Relaxed structures: P63mc BeO(11-20) on P63mc CdSe(10-10)

3 cells of BeO(11-20) on 2 of CdSe(10-10), with [0001] along [1-210]; the film is strained by +0.9% and −0.9% in the plane and +0.0% along its normal. The learned potential PET-MAD placed the film on the substrate, for up to three pairs of terminations. DFT then relaxed up to 6 Å on each side of the interface, with the rest of the substrate held and the rest of the film rigid, and the same atoms of each slab alone.

The strained slab of P63mc BeO(11-20) alone (72 Be and 72 O atoms), relaxed in r2SCAN+rVV10:
144
Lattice="4.3285 0 0 0 14.0974 0 0 0 28" pbc="T T F"
O 1.197 0.563 6.644
O 3.361 3.751 6.644
O 1.197 5.262 6.644
O 3.361 8.45 6.644
O 1.197 9.961 6.644
O 3.361 13.149 6.644
Be 2.696 0.422 6.818
Be 0.532 3.892 6.818
Be 2.696 5.121 6.818
Be 0.532 8.591 6.818
Be 2.696 9.82 6.818
Be 0.532 13.29 6.818
Be 0.643 1.39 7.899
O 3.329 1.374 7.935
O 1.165 2.939 7.935
Be 2.807 2.924 7.899
Be 0.643 6.089 7.899
O 3.329 6.073 7.935
O 1.165 7.639 7.935
Be 2.807 7.623 7.899
Be 0.643 10.788 7.899
O 3.329 10.772 7.935
O 1.165 12.338 7.935
Be 2.807 12.322 7.899
O 1.163 0.592 9.298
Be 2.804 0.587 9.312
Be 0.639 3.726 9.312
O 3.327 3.722 9.298
O 1.163 5.291 9.298
Be 2.804 5.287 9.312
Be 0.639 8.425 9.312
O 3.327 8.421 9.298
O 1.163 9.99 9.298
Be 2.804 9.986 9.312
Be 0.639 13.125 9.312
O 3.327 13.12 9.298
Be 0.641 1.374 10.634
O 3.329 1.378 10.639
O 1.165 2.936 10.639
Be 2.805 2.939 10.635
Be 0.641 6.073 10.635
O 3.329 6.077 10.639
O 1.165 7.635 10.639
Be 2.805 7.639 10.635
Be 0.641 10.772 10.634
O 3.329 10.776 10.639
O 1.165 12.334 10.639
Be 2.805 12.338 10.635
O 1.163 0.588 11.98
Be 2.804 0.589 11.98
Be 0.64 3.725 11.98
O 3.328 3.725 11.98
O 1.163 5.287 11.98
Be 2.804 5.288 11.98
Be 0.64 8.424 11.98
O 3.328 8.424 11.98
O 1.163 9.986 11.98
Be 2.804 9.987 11.98
Be 0.64 13.123 11.98
O 3.328 13.124 11.98
Be 0.64 1.375 13.325
O 3.328 1.376 13.325
O 1.163 2.938 13.325
Be 2.804 2.938 13.325
Be 0.64 6.074 13.325
O 3.328 6.075 13.325
O 1.163 7.637 13.325
Be 2.804 7.637 13.325
Be 0.64 10.773 13.325
O 3.328 10.774 13.325
O 1.163 12.336 13.325
Be 2.804 12.337 13.325
O 1.163 0.588 14.67
Be 2.804 0.589 14.67
Be 0.64 3.725 14.67
O 3.328 3.725 14.67
O 1.163 5.287 14.67
Be 2.804 5.288 14.67
Be 0.64 8.424 14.67
O 3.328 8.424 14.67
O 1.163 9.986 14.67
Be 2.804 9.987 14.67
Be 0.64 13.123 14.67
O 3.328 13.124 14.67
Be 0.64 1.375 16.015
O 3.328 1.376 16.015
O 1.163 2.938 16.015
Be 2.804 2.938 16.015
Be 0.64 6.074 16.015
O 3.328 6.075 16.015
O 1.163 7.637 16.015
Be 2.804 7.637 16.015
Be 0.64 10.773 16.015
O 3.328 10.774 16.015
O 1.163 12.336 16.015
Be 2.804 12.337 16.015
O 1.163 0.588 17.359
Be 2.804 0.589 17.36
Be 0.64 3.725 17.359
O 3.328 3.725 17.359
O 1.163 5.287 17.359
Be 2.804 5.288 17.36
Be 0.64 8.424 17.359
O 3.328 8.424 17.359
O 1.163 9.986 17.359
Be 2.804 9.987 17.36
Be 0.64 13.123 17.359
O 3.328 13.124 17.359
Be 0.635 1.379 18.679
O 3.326 1.373 18.695
O 1.162 2.941 18.695
Be 2.8 2.936 18.68
Be 0.635 6.079 18.679
O 3.326 6.072 18.695
O 1.162 7.64 18.695
Be 2.8 7.635 18.68
Be 0.635 10.778 18.679
O 3.326 10.771 18.695
O 1.162 12.339 18.695
Be 2.8 12.334 18.68
O 1.166 0.591 20.054
Be 2.805 0.574 20.085
Be 0.642 3.742 20.084
O 3.332 3.724 20.053
O 1.166 5.29 20.054
Be 2.805 5.273 20.085
Be 0.642 8.441 20.084
O 3.332 8.424 20.053
O 1.166 9.99 20.054
Be 2.805 9.972 20.085
Be 0.642 13.14 20.084
O 3.332 13.123 20.053
Be 0.532 1.545 21.165
Be 2.698 2.77 21.165
Be 0.532 6.244 21.165
Be 2.698 7.469 21.165
Be 0.532 10.944 21.165
Be 2.698 12.168 21.165
O 3.362 1.398 21.347
O 1.198 2.916 21.347
O 3.362 6.097 21.347
O 1.198 7.615 21.347
O 3.362 10.796 21.347
O 1.198 12.315 21.347
